Relaxed surfaces of SiCu2Te3 (Cc)

Miller indices refer to the conventional cell with roughly a = 7.2 Å, b = 12.5 Å, c = 7.2 Å, beta = 109.5°. A slab's termination, or an adsorbate's site, needn't be the most stable one. Unless it was free, the lattice is the bulk crystal's, which may come from another functional.

A (110) slab (16 Cu, 8 Si and 24 Te atoms), relaxed in r2SCAN+rVV10 with the first 18 atoms held:
48
Lattice="7.2246 0 0 -2.3331 14.226 0 0 0 26.2147" pbc="T T F"
Si 0.362 3.775 11.005
Si -0.804 10.888 11.005
Te 0.294 1.284 11.847
Te -0.873 8.397 11.847
Cu 2.688 0.413 12.026
Cu 1.522 7.526 12.026
Te 1.517 5.111 12.793
Te 0.35 12.224 12.793
Cu 3.894 4.26 13.107
Cu 2.727 11.373 13.107
Te 3.942 1.798 13.761
Te 2.775 8.911 13.761
Cu 6.327 1.007 14.125
Cu 5.16 8.12 14.125
Te 5.203 5.657 14.775
Te 4.036 12.77 14.775
Cu 0.388 4.873 15.054
Cu -0.779 11.986 15.054
Te -1.078 7.136 7.667
Te -2.166 14.139 7.663
Cu 1.922 1.53 8.453
Cu 1.102 6.504 8.633
Te 1.403 3.975 8.713
Te 0.215 10.862 8.726
Cu 0.042 13.352 8.703
Cu 3.629 3.121 9.539
Cu 2.465 10.288 9.621
Te 4.006 0.666 9.842
Te 2.799 7.84 9.818
Si 5.214 7.074 9.893
Si 4.099 14.136 9.936
Te 5.134 4.614 10.884
Te 3.982 11.733 10.919
Te 0.353 2.454 15.785
Te -0.788 9.559 15.819
Si 2.774 1.615 15.99
Si 1.593 8.724 15.976
Te 0.447 13.371 16.788
Te 1.524 6.311 16.881
Si 4.021 5.591 16.997
Si 2.95 12.559 17.029
Cu 0.835 0.635 17.586
Cu 5.924 1.779 17.635
Cu 4.879 8.748 17.596
Te 3.79 3.08 17.837
Te 2.745 10.102 17.858
Te 5.14 6.623 18.891
Te 3.892 13.807 18.978

A (010) slab (8 Cu, 4 Si and 12 Te atoms), relaxed in r2SCAN+rVV10:
24
Lattice="7.1915 0 0 -2.3439 6.8163 0 0 0 24.6862" pbc="T T F"
Te 0.004 2.625 6.944
Te 2.43 5.957 6.851
Si 2.121 3.658 7.673
Cu 6.827 0.27 7.789
Cu 1.392 6.72 9.078
Te 3.686 2.472 9.176
Cu -1.118 3.358 9.155
Te -1.042 5.91 9.269
Te 0.15 2.476 11.237
Cu 2.567 3.413 11.291
Te 2.49 5.962 11.269
Si -2.284 6.657 11.315
Cu 3.739 0.005 13.395
Te 3.662 2.554 13.417
Si -1.112 3.249 13.372
Te -1.022 5.884 13.449
Te 0.13 2.502 15.417
Te 2.514 5.88 15.51
Cu -2.29 6.766 15.531
Cu 2.564 3.312 15.609
Cu 5.655 3.679 16.897
Si 3.293 0.249 17.013
Te -1.168 6.033 17.742
Te 3.602 2.549 17.836

A (110) slab (8 Cu, 4 Si and 12 Te atoms), relaxed in r2SCAN+rVV10 with the first 10 atoms held:
24
Lattice="7.208 0 0 1.1692 7.1293 0 0 0 25.9005" pbc="T T F"
Te 3.553 5.776 10.843
Si 3.541 0.968 11.005
Te 5.988 0.498 11.847
Cu 7.235 2.72 12.026
Te 2.41 2.324 12.793
Cu 3.635 4.532 13.107
Te 6.072 4.181 13.761
Cu 7.239 6.406 14.125
Te 2.468 6.05 14.775
Cu 2.462 1.171 15.054
Te 0.133 0.196 7.629
Cu 6.038 2.246 8.343
Te 3.602 1.927 8.635
Cu 1.173 2.326 8.619
Cu 4.714 4.068 9.433
Te 7.19 4.116 9.861
Si 1.167 6.379 9.926
Te 4.851 0.763 15.784
Si 6.065 2.977 15.996
Te 1.239 2.514 16.859
Si 2.384 4.849 17.002
Cu 6.524 6.178 17.548
Te 4.829 4.305 17.809
Te 1.466 6.144 18.837

A (001) slab (8 Cu, 4 Si and 12 Te atoms), relaxed in r2SCAN+rVV10 with the first 12 atoms held:
24
Lattice="7.1915 0 0 -3.5958 6.2662 0 0 0 25.4013" pbc="T T F"
Te 1.199 3.11 10.549
Te -2.351 5.213 10.538
Te 4.743 1.063 10.593
Si -0.044 1.065 11.318
Cu 3.582 3.175 11.424
Cu 0.066 5.2 11.455
Te 0.073 1.053 13.946
Te 3.623 3.157 13.957
Te -0.025 5.203 14.001
Si 2.38 5.201 14.727
Cu -1.186 3.091 14.832
Cu 2.49 1.066 14.863
Te 2.39 1.068 7.093
Te -1.256 3.207 7.12
Te 2.364 5.248 7.136
Si -2.431 5.288 7.913
Cu 4.781 1.089 8.014
Cu 1.167 3.14 7.975
Te 2.442 5.293 17.308
Te 2.557 1.036 17.431
Te -1.172 3.016 17.39
Cu 1.274 3.124 17.638
Cu -2.288 5.196 17.642
Si 4.872 1.026 18.589

A (100) slab (16 Cu, 8 Si and 24 Te atoms), relaxed in r2SCAN+rVV10 with the first 18 atoms held:
48
Lattice="7.208 0 0 0 12.5324 0 0 0 27.8614" pbc="T T F"
Te 1.298 1.063 11.42
Te 4.902 11.469 11.42
Te 4.844 3.157 11.456
Te 1.215 5.213 11.496
Te 4.819 7.319 11.496
Te 1.24 9.376 11.456
Si 1.203 1.065 13.931
Si 4.807 11.467 13.931
Cu 4.897 3.091 13.993
Cu 1.293 9.441 13.993
Cu 1.296 5.2 14.079
Cu 4.9 7.333 14.079
Te 3.733 5.203 14.821
Te 0.129 7.329 14.821
Te 3.65 1.053 14.896
Te 0.071 3.11 14.856
Te 3.675 9.423 14.856
Te 0.046 11.479 14.896
Te 5.815 9.098 7.604
Te 2.305 2.677 7.842
Te 5.596 0.605 8.076
Te 6.009 4.836 8.066
Te 2.421 7.052 8.073
Cu 7.14 7.064 8.065
Cu 3.389 9.369 8.122
Te 2.225 11.532 8.081
Cu 3.484 4.754 8.352
Si 7.003 11.121 8.474
Cu 7.141 2.54 8.568
Cu 6.142 9.463 10.213
Cu 2.456 3.202 10.334
Si 5.979 5.191 10.539
Cu 6.091 1.112 10.565
Si 2.371 7.311 10.565
Cu 2.483 11.46 10.64
Si 3.621 5.197 17.339
Si 0.023 7.325 17.338
Cu 0.2 3.136 17.425
Cu 3.588 9.386 17.43
Cu 7.178 11.493 17.368
Cu 3.691 1.083 17.522
Te 6.049 5.232 18.296
Te 2.416 7.282 18.344
Te 2.456 11.519 18.291
Te 6.132 1.11 18.389
Te 2.569 3.201 18.406
Te 6.04 9.345 18.357
Si 0.204 11.646 19.686

A (13-3) slab (20 Cu, 10 Si and 30 Te atoms), relaxed in r2SCAN+rVV10 with the first 12 atoms held:
60
Lattice="12.4752 0 0 4.1536 11.8223 0 0 0 22.7138" pbc="T T F"
Te 10.854 3.681 11.295
Cu 4.654 5.144 11.31
Cu 8.849 5.24 11.339
Te 10.899 9.586 11.343
Te 14.991 9.619 11.314
Cu 8.869 11.12 11.317
Te 2.561 3.708 11.367
Te 6.766 3.71 11.382
Si 12.934 5.085 11.398
Te 6.773 9.608 11.373
Si 4.594 11.026 11.418
Cu 12.926 11.114 11.351
Te 10.703 3.468 6.517
Te 7.04 9.568 6.723
Te 2.309 3.72 6.894
Te 15.37 9.494 6.993
Te 6.645 3.637 7.349
Te 11.191 9.35 7.254
Cu 8.99 4.77 7.716
Cu 12.533 4.525 7.813
Cu 9.064 10.588 7.761
Si 5.053 10.149 8.043
Si 4.305 4.382 8.234
Cu 13.327 10.398 8.172
Cu 10.756 2.832 8.915
Cu 6.53 8.437 9.024
Cu 2.894 2.531 9.099
Te 4.73 0.747 9.25
Te 4.503 6.667 9.241
Te 8.572 6.717 9.238
Cu 14.879 8.225 9.17
Te 0.737 0.598 9.27
Te 9.051 0.852 9.301
Si 6.873 2.073 9.34
Te 12.887 6.571 9.282
Si 10.741 8.042 9.316
Te 4.315 0.855 13.383
Te 4.671 6.606 13.375
Te 8.94 6.757 13.421
Te 8.644 0.583 13.536
Si 6.535 2.101 13.498
Cu 11.76 2.727 13.478
Te 13.06 6.608 13.453
Si 6.738 8.037 13.525
Cu 15.192 8.223 13.476
Te 0.408 0.498 13.552
Cu 2.176 2.525 13.634
Cu 10.901 8.497 13.669
Si 13.132 4.297 14.656
Si 12.358 10.161 14.667
Cu 8.909 4.676 14.801
Cu 4.162 10.083 14.751
Cu 4.692 4.679 14.945
Cu 8.524 10.724 14.911
Te 6.815 3.473 15.548
Te 6.467 9.371 15.587
Te 10.984 3.633 15.745
Te 14.464 9.31 15.7
Te 2.652 3.651 15.944
Te 10.422 9.533 16.015

A (101) slab (20 Cu, 10 Si and 30 Te atoms), relaxed in r2SCAN+rVV10 with the first 12 atoms held:
60
Lattice="11.7212 0 0 0 12.5324 0 0 0 22.7994" pbc="T T F"
Si 2.924 1.065 11.312
Si 8.784 5.201 11.312
Te 1.465 3.11 11.409
Te 7.326 3.157 11.409
Te 1.533 7.329 11.414
Te 7.282 7.319 11.427
Cu 2.961 9.441 11.415
Cu 8.821 9.358 11.415
Te 1.421 11.479 11.427
Te 7.393 11.469 11.414
Cu 8.774 1.066 11.487
Cu 2.913 5.2 11.487
Te 1.4 7.662 6.758
Te 7.261 11.136 6.758
Te 7.132 2.709 7.063
Te 1.272 3.557 7.063
Te 7.212 7.054 7.227
Te 1.352 11.745 7.227
Cu 8.432 9.211 7.825
Cu 2.572 9.588 7.825
Si 7.864 0.559 8.095
Si 2.004 5.707 8.095
Cu 2.121 1.476 8.19
Cu 7.982 4.79 8.19
Cu 0.332 7.11 9.118
Cu 6.192 11.689 9.118
Si 5.825 7.44 9.224
Si 11.685 11.359 9.224
Te 10.127 0.895 9.348
Te 4.42 1.217 9.296
Cu 0.077 2.915 9.256
Cu 5.938 3.351 9.256
Te 10.28 5.049 9.296
Te 4.267 5.371 9.348
Te 10.386 9.165 9.35
Te 4.525 9.633 9.35
Si 11.614 7.465 13.352
Si 5.753 11.333 13.352
Te 4.299 0.952 13.526
Te 10.159 5.314 13.526
Te 4.415 9.222 13.496
Te 10.275 9.577 13.496
Te 10.381 1.255 13.556
Te 4.52 5.011 13.556
Cu 6.139 2.875 13.703
Cu 0.278 3.391 13.703
Cu 6.092 7.205 13.764
Cu 0.231 11.593 13.764
Si 8.041 1.464 14.476
Si 2.181 4.802 14.476
Cu 2.247 0.705 15.007
Cu 8.108 5.562 15.007
Cu 8.294 9.315 15
Cu 2.434 9.484 15
Te 1.369 7.129 15.388
Te 7.229 11.67 15.388
Te 1.476 2.947 15.956
Te 7.337 3.319 15.956
Te 7.028 7.506 16.086
Te 1.167 11.292 16.086
